Relaxed crystal structures

BeAlF5 (C2/c), relaxed in r2SCAN:
{"group": "C2/c", "cell": {"a": 7.048, "b": 7.025, "c": 6.956, "beta": 119.69}, "sites": [["Al", "4b", 0, 0.5, 0], ["Be", "4e", 0, 0.1224, 0.25], ["F", "4e", 0, 0.569, 0.25], ["F", "8f", 0.2058, -0.0039, 0.3507], ["F", "8f", -0.0045, 0.2525, 0.0668]]}
